Relaxed surfaces of TiAl12 (R-3)

Miller indices refer to the conventional cell with roughly a = 10.2 Å, c = 6.9 Å. A slab's termination, or an adsorbate's site, needn't be the most stable one. Unless it was free, the lattice is the bulk crystal's, which may come from another functional.

A (0001) slab (48 Al and 4 Ti atoms), relaxed in RPBE:
52
Lattice="10.3817 0 0 5.1908 8.9908 0 0 0 21.7782" pbc="T T F"
Al 9.6 2.736 7.286
Al 11.619 4.908 7.306
Al 8.823 5.466 7.306
Al 13.594 6.945 7.286
Al 10.704 7.608 7.306
Al 7.951 8.3 7.286
Al 7.59 0.655 7.391
Al 4.835 1.399 7.388
Al 1.963 2.09 7.391
Al 6.752 3.488 7.388
Al 3.985 4.104 7.388
Al 6.019 6.245 7.391
Ti 0 0 7.493
Al 1.616 0.435 9.723
Al 9.197 1.182 9.723
Al 11.232 3.283 9.743
Al 8.45 3.922 9.689
Al 13.142 5.357 9.689
Ti 10.382 5.994 9.716
Al 7.609 6.613 9.743
Al 4.76 7.374 9.723
Al 12.305 8.086 9.743
Al 9.553 8.703 9.689
Al 6.371 1.865 9.757
Al 3.621 2.541 9.757
Al 5.581 4.585 9.757
Al 3.268 0.905 12.036
Al 7.964 2.378 12.036
Al 9.992 4.406 12.021
Al 4.341 5.708 12.036
Al 11.952 6.45 12.021
Al 9.202 7.125 12.021
Al 6.019 0.288 12.089
Al 10.813 1.617 12.055
Ti 5.191 2.997 12.062
Al 2.431 3.634 12.089
Al 7.123 5.069 12.089
Al 6.376 7.809 12.055
Al 13.957 8.556 12.055
Ti 0 0 14.285
Al 9.553 2.745 14.387
Al 11.588 4.887 14.39
Al 8.82 5.503 14.39
Al 13.609 6.901 14.387
Al 10.737 7.592 14.39
Al 7.983 8.336 14.387
Al 7.621 0.691 14.492
Al 4.869 1.383 14.473
Al 1.979 2.045 14.492
Al 6.75 3.525 14.473
Al 3.954 4.083 14.473
Al 5.973 6.255 14.492

A (0001) slab with N added as an adsorbate (48 Al, 1 N and 4 Ti atoms), relaxed in RPBE with the first 26 atoms held:
53
Lattice="10.3817 0 0 5.1908 8.9908 0 0 0 21.7782" pbc="T T F"
Al 9.6 2.736 6.036
Al 13.594 6.945 6.036
Al 7.951 8.3 6.036
Al 7.59 0.655 6.141
Al 4.835 1.399 6.138
Al 1.963 2.09 6.141
Al 6.752 3.488 6.138
Al 3.985 4.104 6.138
Al 11.619 4.908 6.056
Al 8.823 5.466 6.056
Al 6.019 6.245 6.141
Al 10.704 7.608 6.056
Ti 0 0 6.243
Al 8.45 3.922 8.439
Al 13.142 5.357 8.439
Al 9.553 8.703 8.439
Al 1.616 0.435 8.473
Al 9.197 1.182 8.473
Al 6.371 1.865 8.507
Al 3.621 2.541 8.507
Al 11.232 3.283 8.493
Al 5.581 4.585 8.507
Ti 10.382 5.994 8.466
Al 7.609 6.613 8.493
Al 4.76 7.374 8.473
Al 12.305 8.086 8.493
Al 6.041 0.271 10.788
Al 3.277 0.891 10.763
Al 10.784 1.615 10.777
Al 7.971 2.393 10.763
Al 2.404 3.624 10.788
Al 9.977 4.412 10.783
Al 7.126 5.097 10.788
Al 4.324 5.707 10.763
Al 11.953 6.435 10.783
Al 9.214 7.134 10.783
Al 6.388 7.835 10.777
Al 13.972 8.532 10.777
Ti 5.19 2.997 10.925
Ti -0.001 0 12.992
Al 7.695 0.596 13.129
Al 4.879 1.176 13.148
Al 1.858 2.029 13.129
Al 9.525 2.726 13.135
Al 6.923 3.638 13.148
Al 3.769 4.177 13.148
Al 6.017 6.367 13.129
Al 13.639 6.887 13.135
Al 7.979 8.369 13.135
Al 11.506 4.853 13.175
Al 8.83 5.59 13.175
Al 10.807 7.538 13.174
N 5.19 2.997 13.372

A (0001) slab with N added as an adsorbate (48 Al, 1 N and 4 Ti atoms), relaxed in RPBE with the first 26 atoms held:
53
Lattice="10.3817 0 0 5.1908 8.9908 0 0 0 21.7782" pbc="T T F"
Al 9.6 2.736 6.036
Al 13.594 6.945 6.036
Al 7.951 8.3 6.036
Al 7.59 0.655 6.141
Al 4.835 1.399 6.138
Al 1.963 2.09 6.141
Al 6.752 3.488 6.138
Al 3.985 4.104 6.138
Al 11.619 4.908 6.056
Al 8.823 5.466 6.056
Al 6.019 6.245 6.141
Al 10.704 7.608 6.056
Ti 0 0 6.243
Al 8.45 3.922 8.439
Al 13.142 5.357 8.439
Al 9.553 8.703 8.439
Al 1.616 0.435 8.473
Al 9.197 1.182 8.473
Al 6.371 1.865 8.507
Al 3.621 2.541 8.507
Al 11.232 3.283 8.493
Al 5.581 4.585 8.507
Ti 10.382 5.994 8.466
Al 7.609 6.613 8.493
Al 4.76 7.374 8.473
Al 12.305 8.086 8.493
Al 6.028 0.267 10.825
Al 3.243 0.904 10.815
Al 10.819 1.644 10.829
Al 7.959 2.385 10.791
Ti 5.176 2.97 10.819
Al 2.432 3.645 10.786
Al 10.019 4.407 10.796
Al 4.336 5.701 10.793
Al 11.956 6.43 10.779
Al 9.194 7.111 10.798
Al 6.375 7.809 10.838
Al 13.963 8.575 10.792
Al 7.108 5.075 10.864
Ti 10.369 0.06 13.028
Al 9.438 2.755 13.142
Al 13.646 6.994 13.083
Al 4.936 1.31 13.166
Al 6.714 3.54 13.241
Al 4.036 4.173 13.164
Al 11.511 4.944 13.222
Al 8.783 5.522 13.19
Al 10.729 7.574 13.176
Al 7.963 8.366 13.213
Al 7.609 0.687 13.257
Al 5.932 6.29 13.281
Al 1.821 1.986 13.437
N 2.364 3.699 13.842

A (0001) slab with N added as an adsorbate (48 Al, 1 N and 4 Ti atoms), relaxed in RPBE with the first 26 atoms held:
53
Lattice="10.3817 0 0 5.1908 8.9908 0 0 0 21.7782" pbc="T T F"
Al 9.6 2.736 6.036
Al 13.594 6.945 6.036
Al 7.951 8.3 6.036
Al 7.59 0.655 6.141
Al 4.835 1.399 6.138
Al 1.963 2.09 6.141
Al 6.752 3.488 6.138
Al 3.985 4.104 6.138
Al 11.619 4.908 6.056
Al 8.823 5.466 6.056
Al 6.019 6.245 6.141
Al 10.704 7.608 6.056
Ti 0 0 6.243
Al 8.45 3.922 8.439
Al 13.142 5.357 8.439
Al 9.553 8.703 8.439
Al 1.616 0.435 8.473
Al 9.197 1.182 8.473
Al 6.371 1.865 8.507
Al 3.621 2.541 8.507
Al 11.232 3.283 8.493
Al 5.581 4.585 8.507
Ti 10.382 5.994 8.466
Al 7.609 6.613 8.493
Al 4.76 7.374 8.473
Al 12.305 8.086 8.493
Al 6.024 0.301 10.831
Al 3.288 0.906 10.833
Al 10.841 1.592 10.848
Al 7.966 2.38 10.768
Ti 5.218 3.026 10.771
Al 10.021 4.411 10.767
Al 7.14 5.085 10.809
Al 4.339 5.728 10.761
Al 11.95 6.455 10.76
Al 9.212 7.139 10.771
Al 13.956 8.558 10.812
Al 2.452 3.606 10.858
Al 6.406 7.837 10.856
Al 9.502 2.8 13.08
Al 5.907 6.155 13.147
Al 13.551 6.861 13.131
Al 7.609 0.679 13.234
Al 4.886 1.395 13.18
Al 6.746 3.485 13.187
Al 3.954 4.054 13.223
Al 11.529 4.845 13.169
Al 8.752 5.593 13.155
Al 10.743 7.584 13.163
Ti 5.21 8.974 13.176
Al 8.014 8.314 13.277
Al 1.946 2.117 13.367
N 1.559 0.441 14.13
